Relaxed point defects in K2Sn2O3 (R-3m)

Each is one defect in a periodic cell, named by the atoms that it adds and removes. Nearby atoms may have rearranged, and its site needn't be the most stable one. Unless it was free, the lattice is the bulk crystal's, which may come from another functional.

K in place of one O atom (K17O23Sn16, charge +2, atomic moments summing to 0.5 μB), loosely relaxed in r2SCAN:
56
Lattice="-6.0136 3.472 9.5099 -6.0136 -3.472 -9.5099 0 -6.9439 9.5099" pbc="T T T"
Sn -5.888 -3.526 -5.853
O -5.831 -1.863 -4.666
K -5.843 -3.644 -2.477
Sn -8.873 -2.337 -1.479
Sn -3.078 -1.689 -1.13
Sn -5.93 -6.997 -0.984
K -2.976 -4.851 -0.104
O -4.626 -2.572 -0.138
O -6.033 -5.224 0.042
O -1.585 -2.48 0.072
O -4.551 -8.034 0.239
O -7.687 -2.491 0.187
K -9.634 -0.209 0.708
Sn -6.027 -3.442 1.062
K -3.027 -1.697 2.376
K -6.155 -6.979 2.464
K -8.808 -2.2 2.71
Sn -3.045 -5.193 3.634
Sn -5.998 -0.016 3.675
Sn -8.957 -5.299 3.804
O -1.442 -0.929 4.624
O -4.523 -6.103 4.684
O -3.052 -3.47 4.742
O -10.467 -1.107 4.672
K -2.996 1.695 4.656
O -7.544 -6.346 4.795
O -10.523 -6.102 4.812
K -5.925 -3.49 4.816
O -7.463 -0.964 4.757
O -4.459 -0.784 4.792
K -8.969 1.701 4.815
O -8.82 -3.613 4.98
Sn -2.937 -1.696 5.786
Sn -5.945 -7.031 5.854
Sn -8.964 -1.782 5.889
K -6.099 0.022 7.026
K -8.993 -5.242 7.149
K -3.063 -5.129 7.073
Sn -6.041 -3.408 8.439
O -4.604 1.107 9.124
K -0.444 -6.879 9.349
O -3.179 -6.875 9.412
O -1.556 -4.343 9.443
O -6.091 -1.628 9.447
K -5.978 -6.898 9.497
O -7.609 -4.305 9.476
O -4.57 -4.219 9.593
K -2.964 -1.911 9.576
Sn -5.937 0.155 10.435
Sn -3.072 -5.187 10.563
Sn -8.952 -4.26 10.983
K -5.84 -3.331 11.94
O -7.488 -2.563 14.101
O -6.074 -5.206 14.227
K -6.023 -0.036 14.242
Sn -6.089 -3.465 15.297

K in place of one Sn atom (K17O24Sn15, charge -1), loosely relaxed in r2SCAN:
56
Lattice="-6.0136 3.472 9.5099 -6.0136 -3.472 -9.5099 0 -6.9439 9.5099" pbc="T T T"
K -6.024 -3.46 -6.308
K -6.015 -6.746 -4.734
K -8.854 -1.828 -4.736
K -3.174 -1.831 -4.731
K -6.007 -3.471 -2.744
Sn -6.002 -6.955 -1.056
Sn -9.017 -1.736 -1.065
Sn -2.994 -1.743 -1.051
O -7.496 -7.833 0.034
K -9.006 -5.208 -0.005
O -6.01 -5.219 0.003
K -3.012 -5.206 0
O -10.533 -2.574 0.029
O -7.521 -2.603 -0.005
O -4.496 -2.598 0.021
O -9.054 -0.01 0.038
K -6.004 -0.012 0
O -2.97 -0.003 0.027
O -4.541 -7.843 0.064
O -1.493 -2.56 0.071
Sn -6.019 -3.472 1.05
K -6.005 -6.847 2.472
K -8.939 -1.779 2.459
K -3.082 -1.779 2.472
Sn -9.032 -5.217 3.669
Sn -2.993 -5.213 3.675
Sn -6.006 0.017 3.667
O -8.967 -3.506 4.746
O -7.461 -0.891 4.739
O -6.002 -8.505 4.799
O -7.524 -6.007 4.753
O -4.506 -5.996 4.765
K -6.016 -3.466 4.778
O -3.042 -3.502 4.753
O -10.382 -0.951 4.778
O -4.579 -0.903 4.76
O -1.651 -0.943 4.802
O -6.008 1.738 4.769
Sn -6.02 -6.859 5.869
Sn -8.957 -1.767 5.856
Sn -3.078 -1.767 5.871
K -9.004 -5.193 7.104
K -3.026 -5.195 7.105
K -6.02 -0.025 7.103
Sn -6.016 -3.471 8.469
O -4.501 -4.343 9.542
O -7.527 -4.338 9.554
O -6.026 -1.73 9.557
Sn -9.024 -5.216 10.621
Sn -3.001 -5.21 10.611
Sn -6.006 0.007 10.618
K -6.011 -3.473 11.93
O -7.513 -2.609 14.264
O -4.512 -2.606 14.273
Sn -6.018 -3.467 15.334
K -6.01 -3.474 18.861

Sn in place of one O atom (K16O23Sn17, charge +2), loosely relaxed in r2SCAN:
56
Lattice="-6.0136 3.472 9.5099 -6.0136 -3.472 -9.5099 0 -6.9439 9.5099" pbc="T T T"
Sn -5.982 -3.408 -5.879
O -7.461 -4.35 -4.821
K -2.979 -1.736 -4.655
K -5.846 -3.444 -2.529
Sn -8.981 -2.421 -1.498
Sn -2.926 -1.733 -1.081
Sn -6.023 -6.782 -1.02
O -6.359 -4.921 -0.139
K -3.102 -4.964 -0.013
O -4.506 -2.55 0.003
K -5.55 -0.005 0.011
O -2.848 0.001 0.014
O -7.458 -7.761 0.054
O -7.597 -1.897 0.108
O -4.435 -7.427 0.165
Sn -6.111 -3.269 1.041
K -2.917 -1.764 2.413
K -6.142 -6.776 2.468
K -9.111 -1.929 2.56
Sn -9.037 -5.215 3.692
Sn -2.997 -5.235 3.684
Sn -5.961 -0.031 3.702
O -6.073 -8.611 4.694
O -9.19 -3.457 4.742
O -2.916 -3.482 4.739
K -0.034 -3.477 4.73
O -7.469 -0.995 4.694
O -10.459 -0.736 4.721
O -7.528 -5.968 4.832
O -4.542 -6.006 4.777
K -5.954 -3.47 4.769
O -4.484 -0.901 4.817
O -6.029 1.668 4.851
Sn -9.029 -1.707 5.8
Sn -2.918 -1.739 5.813
Sn -6.033 -6.917 5.851
K -9.176 -4.953 6.946
K -6.132 -0.155 7.048
K -2.963 -5.187 7.088
Sn -6.127 -3.674 8.473
O -4.414 0.414 9.273
O -7.596 -5.058 9.42
Sn -8.764 -6.952 9.461
K -0.13 -6.902 9.51
O -4.506 -4.397 9.474
K -3.095 -2.004 9.544
O -7.45 0.817 9.475
O -6.379 -2.035 9.674
Sn -5.997 -0.164 10.511
Sn -2.957 -5.2 10.6
Sn -9.057 -4.603 10.992
K -5.896 -3.525 12.029
K -2.992 -5.187 14.17
O -7.532 -2.678 14.259
O -4.514 -2.657 14.257
Sn -6.021 -3.496 15.369

Sn in place of one O atom (K16O23Sn17, charge +4), loosely relaxed in r2SCAN:
56
Lattice="-6.0136 3.472 9.5099 -6.0136 -3.472 -9.5099 0 -6.9439 9.5099" pbc="T T T"
Sn -6.005 -3.338 -5.815
O -7.509 -4.278 -4.82
O -4.497 -4.228 -4.79
K -3.019 -1.711 -4.646
K -5.849 -3.397 -2.478
Sn -9.073 -2.523 -1.501
Sn -2.894 -1.719 -1.08
Sn -6.03 -6.771 -1.021
O -6.344 -4.932 -0.102
K -3.111 -4.944 -0.081
Sn -8.62 -0.034 -0.091
O -4.468 -2.559 -0.013
O -7.559 -1.928 -0.029
K -5.466 -0.018 0.024
O -2.798 -0.012 0.035
O -7.413 -7.777 0.079
O -4.383 -7.46 0.085
Sn -6.088 -3.247 1.017
K -2.911 -1.768 2.397
K -6.135 -6.748 2.456
K -9.189 -1.975 2.508
Sn -9.093 -5.214 3.696
Sn -2.975 -5.19 3.745
Sn -6.037 -0.033 3.675
O -9.239 -3.46 4.722
K -5.986 -3.449 4.736
K -0.049 -3.445 4.748
O -7.501 -1.007 4.685
O -4.516 -0.895 4.723
O -6.082 -8.599 4.84
O -1.537 -6.152 4.81
O -4.541 -6.013 4.753
O -7.517 -5.923 4.758
O -2.904 -3.458 4.82
O -6.068 1.668 4.802
Sn -6.061 -6.828 5.834
Sn -9.061 -1.718 5.77
Sn -2.973 -1.674 5.779
K -9.206 -4.932 6.954
K -6.175 -0.189 7.032
K -2.924 -5.177 7.133
Sn -6.081 -3.721 8.498
O -4.381 0.38 9.392
O -7.396 0.821 9.426
K -0.08 -6.919 9.519
O -7.543 -5.1 9.463
O -4.471 -4.398 9.537
O -6.422 -2.07 9.636
K -3.061 -2.033 9.601
Sn -6.042 -0.228 10.518
Sn -2.899 -5.223 10.617
Sn -9.036 -4.527 10.951
K -5.881 -3.543 12.023
K -3.021 -5.175 14.171
O -4.518 -2.684 14.289
Sn -6.024 -3.532 15.36

Sn in place of one O atom (K16O23Sn17, charge +3, atomic moments summing to 0.6 μB), loosely relaxed in r2SCAN:
56
Lattice="-6.0136 3.472 9.5099 -6.0136 -3.472 -9.5099 0 -6.9439 9.5099" pbc="T T T"
Sn -5.987 -3.378 -5.852
O -7.458 -4.343 -4.809
O -4.446 -4.174 -4.789
K -2.985 -1.714 -4.633
K -5.837 -3.417 -2.513
Sn -9.027 -2.528 -1.527
Sn -2.92 -1.728 -1.074
Sn -6.029 -6.78 -1.026
O -6.362 -4.921 -0.145
K -3.108 -4.949 -0.053
O -4.496 -2.554 0.006
O -7.596 -1.912 0.012
K -5.513 -0.013 0.041
O -2.827 -0.012 0.039
O -7.441 -7.764 0.067
O -4.417 -7.42 0.152
Sn -6.115 -3.264 1.022
K -2.92 -1.768 2.409
K -6.15 -6.77 2.47
K -9.137 -1.926 2.531
Sn -9.052 -5.202 3.683
Sn -2.991 -5.228 3.723
Sn -5.987 -0.021 3.699
O -6.131 -8.601 4.744
K -0.047 -3.466 4.733
O -9.246 -3.443 4.714
O -7.476 -1.008 4.678
O -4.514 -6.066 4.786
O -7.495 -5.885 4.802
K -5.953 -3.456 4.755
O -2.943 -3.48 4.781
O -4.489 -0.884 4.793
O -6.052 1.665 4.862
Sn -6.062 -6.879 5.847
Sn -9.039 -1.705 5.78
Sn -2.937 -1.714 5.8
K -9.18 -4.91 6.931
K -6.163 -0.169 7.044
K -2.938 -5.2 7.116
Sn -6.107 -3.698 8.483
O -4.409 0.394 9.307
Sn -8.687 -6.957 9.403
O -7.432 0.807 9.449
K -0.122 -6.928 9.517
O -7.582 -5.081 9.456
O -4.493 -4.407 9.495
K -3.091 -2.031 9.585
O -6.389 -2.058 9.665
Sn -6.021 -0.195 10.518
Sn -2.932 -5.21 10.61
Sn -9.065 -4.568 10.988
K -5.878 -3.535 12.031
K -3.01 -5.182 14.163
O -7.503 -2.658 14.267
O -4.482 -2.692 14.269
Sn -6.002 -3.5 15.369

Sn in place of one O atom (K16O23Sn17, charge +1, atomic moments summing to 0.6 μB), loosely relaxed in r2SCAN:
56
Lattice="-6.0136 3.472 9.5099 -6.0136 -3.472 -9.5099 0 -6.9439 9.5099" pbc="T T T"
Sn -6.011 -3.433 -5.862
O -7.474 -4.35 -4.761
O -4.458 -4.188 -4.763
K -2.998 -1.725 -4.679
K -5.903 -3.423 -2.478
Sn -9.059 -2.375 -1.474
Sn -6.024 -6.838 -1.06
Sn -2.918 -1.741 -1.085
O -6.28 -5.01 -0.17
O -7.48 -7.76 0.03
K -3.064 -5.021 -0.031
O -4.491 -2.575 -0.017
K -5.473 -0.02 0.009
O -2.817 -0.006 0.016
O -7.614 -2.285 0.06
O -4.489 -7.443 0.153
Sn -6.084 -3.369 1.019
K -6.139 -6.769 2.44
K -2.933 -1.77 2.412
K -9.133 -1.944 2.5
Sn -9.029 -5.223 3.708
Sn -2.992 -5.222 3.663
Sn -5.976 -0.035 3.677
O -6.108 -8.607 4.666
O -9.224 -3.461 4.74
O -2.952 -3.473 4.738
K -0.059 -3.487 4.747
O -7.482 -1.002 4.67
O -4.532 -6.011 4.75
K -5.957 -3.474 4.763
O -4.491 -0.889 4.797
O -6.078 1.669 4.819
O -7.521 -5.95 4.87
Sn -6.01 -6.925 5.842
Sn -9.035 -1.71 5.789
Sn -2.959 -1.742 5.839
K -9.178 -4.96 6.996
K -2.981 -5.187 7.093
K -6.127 -0.169 7.07
Sn -6.101 -3.586 8.5
O -4.468 0.463 9.334
Sn -8.5 -6.933 9.465
K -0.048 -6.927 9.511
O -7.629 -4.644 9.482
O -4.502 -4.391 9.508
K -3.075 -1.946 9.538
O -7.462 0.815 9.472
O -6.278 -1.939 9.682
Sn -2.939 -5.198 10.598
Sn -6.012 -0.107 10.56
Sn -9.112 -4.595 10.999
K -5.945 -3.545 11.971
K -3.01 -5.212 14.197
O -4.51 -2.69 14.24
O -7.522 -2.638 14.265
Sn -6.027 -3.506 15.355

Sn in place of one K atom (K15O24Sn17, charge +1), loosely relaxed in r2SCAN:
56
Lattice="-6.0136 3.472 9.5099 -6.0136 -3.472 -9.5099 0 -6.9439 9.5099" pbc="T T T"
Sn -6.173 -3.583 -5.601
K -3.058 -1.742 -4.769
O -7.257 -4.246 -3.824
Sn -5.999 -3.485 -2.201
Sn -6.043 -7.07 -1.175
Sn -9.144 -1.736 -1.171
Sn -2.996 -1.774 -1.033
O -6.031 -5.018 -0.589
O -7.286 -2.613 -0.589
O -9.017 -0.046 -0.029
O -7.54 -7.654 0.086
O -4.548 -7.705 0.056
K -0.052 -0.023 0.09
O -10.332 -2.737 0.154
O -4.4 -2.636 0.269
Sn -6.101 -3.515 0.923
K -6.05 -6.932 2.379
K -9.002 -1.742 2.378
K -2.968 -1.733 2.371
Sn -9.089 -5.238 3.677
Sn -3.044 -5.156 3.716
Sn -5.983 -0.062 3.708
O -5.971 -8.595 4.491
O -10.356 -0.782 4.478
O -4.249 -0.709 4.634
O -1.569 -6.11 4.746
K -6.14 -3.554 4.747
O -9.065 -3.487 4.737
O -2.805 -3.357 4.713
O -6.057 1.713 4.709
O -7.578 -6.081 4.767
O -4.575 -5.92 4.851
O -7.359 -1.01 4.904
Sn -6.058 -6.994 5.786
Sn -9.079 -1.723 5.784
Sn -3.128 -1.774 5.969
K -9.043 -5.212 7.1
K -3.052 -5.238 7.131
K -6.058 -0.005 7.145
Sn -6.051 -3.501 8.411
O -2.953 -6.906 9.436
K -6.017 -6.913 9.458
O -7.561 -4.351 9.506
O -4.545 -4.357 9.494
K -8.991 -1.772 9.487
K -3.107 -1.821 9.522
O -6.057 -1.741 9.453
O -7.369 0.97 9.464
Sn -9.058 -5.23 10.565
Sn -3.037 -5.201 10.577
Sn -5.995 -0.045 10.595
K -6.072 -3.501 11.882
K -3.086 -5.129 14.239
O -4.572 -2.613 14.299
K -6.015 -0.103 14.258
Sn -6.087 -3.514 15.339

One O vacancy (K40O59Sn40, charge +2), relaxed in r2SCAN:
139
Lattice="-3.0068 -5.2079 14.2648 9.0204 8.6799 9.5099 -15.0341 1.736 4.7549" pbc="T T T"
Sn -5.991 0.008 3.689
Sn 0.015 -0.019 3.686
O -1.505 -0.885 4.723
O -4.513 -0.864 4.779
K -8.889 1.746 4.758
O -6.018 1.745 4.768
K -3.006 1.731 4.783
O -0.007 1.721 4.753
Sn -6.003 3.486 5.842
Sn -0.005 3.454 5.836
K -5.982 0.011 7.149
K -0.016 0.007 7.136
K 3.004 5.181 7.113
Sn -9.025 1.716 8.437
Sn 6.004 6.93 8.424
Sn -3.009 1.851 8.52
O -6.013 -1.736 9.511
K -3.009 -1.704 9.491
O -13.52 0.849 9.521
O -10.531 0.858 9.519
O -7.514 0.865 9.5
O -4.503 0.88 9.509
O -1.506 0.894 9.502
O 1.503 0.881 9.515
O -9.018 3.464 9.491
K -6.012 3.481 9.539
K 0.015 3.497 9.514
O 3.013 3.475 9.5
O -10.522 6.041 9.473
O -7.516 6.076 9.51
O -4.51 6.111 9.548
O -1.485 6.1 9.533
O 1.519 6.09 9.484
O 4.524 6.062 9.51
K -12.034 3.409 9.596
O -3.013 3.511 9.75
Sn -12.022 -0.023 10.609
Sn -6.013 0.005 10.579
Sn -0.007 0.022 10.572
Sn -9.027 5.192 10.571
Sn 3.01 5.21 10.572
Sn -2.995 5.338 10.644
K 0.141 6.947 11.842
K -9.014 1.732 11.894
K -3.013 1.708 11.914
K 3.01 1.761 11.867
K -6.131 6.922 11.857
K 5.992 6.936 11.892
Sn -3.004 8.301 13.011
Sn -3.007 -1.761 13.2
Sn -15.038 -1.713 13.168
Sn -9.031 -1.733 13.193
Sn -12.025 3.468 13.191
Sn -5.994 3.451 13.207
Sn -0.021 3.514 13.173
O -1.491 -2.77 14.243
O -7.513 -2.608 14.242
K 0.009 0.174 14.173
O 1.503 2.67 14.246
O -5.893 5.236 14.223
O -0.107 5.272 14.216
O -7.497 7.803 14.242
O -13.54 -2.585 14.255
O -10.521 -2.587 14.298
O -4.502 -2.612 14.275
O -2.897 -0.065 14.317
O -15.044 0.017 14.259
K -12.02 0.019 14.26
O -8.99 0.012 14.253
K -6.039 -0.013 14.273
O -4.508 2.537 14.284
O -10.526 2.604 14.274
O -1.503 2.604 14.265
O -7.519 2.655 14.294
K -9.043 5.188 14.259
K 3.033 5.221 14.258
O 5.984 5.196 14.278
O 1.497 7.82 14.256
O -4.488 7.946 14.288
O -1.514 7.978 14.288
K -3.014 5.033 14.359
Sn -6.035 -3.479 15.332
Sn -9.02 1.741 15.344
Sn 2.989 1.756 15.323
Sn -6.014 6.941 15.327
Sn 6.025 6.941 15.337
Sn 0.002 6.969 15.332
Sn -2.985 1.694 15.358
K -15.035 -1.652 16.546
K -8.997 -1.728 16.64
K 0.009 3.5 16.617
K -3.146 -1.739 16.689
K -6.015 3.446 16.664
K -3.005 8.595 16.741
Sn -0.011 -0.13 17.887
Sn -9.019 5.202 17.942
Sn -12.025 0.003 17.959
Sn -6.016 -0.002 17.959
Sn -2.998 5.186 17.96
Sn 3.007 5.203 17.952
O 0.009 1.696 18.782
O -13.552 -1.002 18.997
O -10.542 -0.859 19.043
O -7.53 -0.854 19.021
O -4.525 -0.882 19.047
O -1.52 -0.892 18.999
O -6.018 1.733 19.031
K -3.021 1.711 19.017
K 3.006 1.727 18.991
K -8.997 1.756 19.027
O -10.52 4.288 18.991
O -7.513 4.34 19.012
O -4.508 4.327 19.016
O -1.499 4.313 19.029
O 1.498 4.328 19.022
O 4.508 4.343 19.03
K -6.02 6.924 19.026
O -2.995 6.927 19.027
K 0.003 6.913 19.04
O -12.145 1.708 19.063
Sn 0.004 3.357 20.011
Sn -6.014 3.476 20.095
Sn -15.035 -1.359 20.274
K -11.909 0.022 21.429
K -6.01 0.027 21.418
K -9.025 5.212 21.392
K -2.989 5.201 21.396
K 2.976 5.197 21.381
Sn -9.012 1.752 22.714
Sn -3.001 1.754 22.695
K -6.006 3.535 23.69
K 0 3.477 23.748
O -9.021 3.48 23.795
O -2.998 3.486 23.779
O 3.013 3.463 23.763
K 5.883 3.461 23.773
O -7.508 6.086 23.768
Sn -9.015 5.227 24.848
Sn -3.02 5.227 24.846

One K vacancy (K39O60Sn40, charge -1), relaxed in r2SCAN:
139
Lattice="-3.0068 -5.2079 14.2648 9.0204 8.6799 9.5099 -15.0341 1.736 4.7549" pbc="T T T"
Sn 0 0 3.645
Sn -6.016 0 3.677
O -11.872 1.738 4.739
K -2.997 1.733 4.743
O 0.001 1.736 4.747
O -1.501 -0.867 4.751
K -9.029 1.737 4.752
O -6.008 1.735 4.759
Sn -6.013 3.471 5.835
Sn 0.002 3.474 5.816
K -6.014 -0.008 7.127
K 0.002 -0.005 7.106
K -3.006 5.209 7.132
K 3.014 5.211 7.122
Sn -9.016 1.735 8.43
Sn -3.008 1.732 8.426
Sn 6.062 6.972 8.439
O 4.494 6.072 9.429
K -9.02 -1.734 9.508
O -6.015 -1.734 9.512
K -3.007 -1.75 9.513
O -13.53 0.87 9.5
O -10.519 0.868 9.504
O -7.517 0.866 9.509
O -4.512 0.867 9.502
O -1.504 0.869 9.497
O 1.504 0.867 9.497
K -12.037 3.466 9.498
O -9.018 3.47 9.511
K -6.014 3.478 9.521
O -3.008 3.472 9.498
K 0.003 3.477 9.505
O 2.995 3.469 9.507
O -7.519 6.074 9.521
O -4.51 6.074 9.517
O -1.506 6.077 9.5
O 1.493 6.071 9.502
Sn -12.03 0.006 10.573
Sn -6.014 0.002 10.585
Sn -0.001 0.006 10.576
Sn -9.025 5.207 10.589
Sn -3.005 5.206 10.582
Sn 3.024 5.225 10.556
K -5.983 -3.489 11.929
K -9.018 1.734 11.889
K -3.01 1.732 11.882
K 3.007 1.738 11.886
K -0.002 6.946 11.879
K -6.016 6.982 11.929
K 6.047 6.965 11.852
Sn -3.01 -1.786 13.188
Sn -15.034 -1.74 13.197
Sn -8.996 -1.746 13.21
Sn -12.022 3.472 13.184
Sn -6.012 3.497 13.212
Sn 0.001 3.469 13.188
Sn -3.045 8.7 13.18
O -3.003 0.018 14.185
O -1.488 7.804 14.188
O -13.529 -2.602 14.271
O -10.533 -2.594 14.257
O -7.532 -2.593 14.34
O -4.587 -2.467 14.273
O -1.428 -2.472 14.259
O -15.034 0.003 14.263
K -12.028 -0.007 14.269
O -9.033 0.006 14.265
K -6.008 -0.003 14.264
K -0.006 -0.013 14.261
O -10.528 2.603 14.265
O -7.519 2.601 14.263
O -4.51 2.606 14.264
O -1.501 2.612 14.266
O 1.508 2.608 14.263
K -9.014 5.224 14.268
O -6.016 5.195 14.339
K -3.012 5.216 14.264
O 0.014 5.205 14.263
K 3.009 5.218 14.259
O 6.014 5.208 14.265
O -7.596 7.684 14.279
O -4.435 7.684 14.26
O 1.513 7.805 14.27
O 4.509 7.813 14.257
Sn -5.975 -3.491 15.345
Sn -9.021 1.742 15.341
Sn -3.007 1.714 15.315
Sn 3.002 1.739 15.344
Sn -6.009 6.995 15.343
Sn -0.023 6.957 15.318
Sn 6.014 6.95 15.331
K -3.003 -1.771 16.601
K -9.018 -1.735 16.648
K -6.009 3.479 16.646
K 0 3.477 16.639
K -3.036 8.701 16.598
K -15.067 -1.752 16.676
Sn -6.015 0.004 17.946
Sn 0.005 0.002 17.939
Sn -3.006 5.208 17.942
Sn -12.043 -0.013 17.971
Sn -9.019 5.204 17.953
Sn 3.011 5.203 17.955
O -10.513 -0.86 19.026
O -7.514 -0.867 19.028
O -4.51 -0.864 19.012
O -1.501 -0.864 19.008
O 1.504 -0.867 19.019
O -12.014 1.742 19.02
K -9.023 1.734 19.023
O -6.011 1.738 19.03
K -3.005 1.732 19.007
O -0.001 1.74 19.017
K 3.018 1.744 19.03
O -10.524 4.344 19.032
O -7.516 4.341 19.032
O -4.507 4.342 19.026
O -1.502 4.344 19.018
O 1.5 4.342 19.024
O 4.511 4.339 19.028
O -3.004 6.944 19.015
K -6.013 6.96 19.015
O -13.515 -0.857 19.099
Sn -15.079 -1.764 20.088
Sn -6.011 3.477 20.102
Sn -0.004 3.475 20.097
K -12.033 0 21.405
K -9.021 5.215 21.422
K -3.006 5.219 21.4
Sn -9.021 1.735 22.713
Sn -3.007 1.739 22.693
O -9.02 3.473 23.78
K -6.022 3.478 23.784
O -3.012 3.475 23.768
K 0.01 3.475 23.773
O 2.855 3.477 23.776
O -7.519 6.077 23.777
Sn -9.019 5.209 24.882
Sn -3.004 5.21 24.85
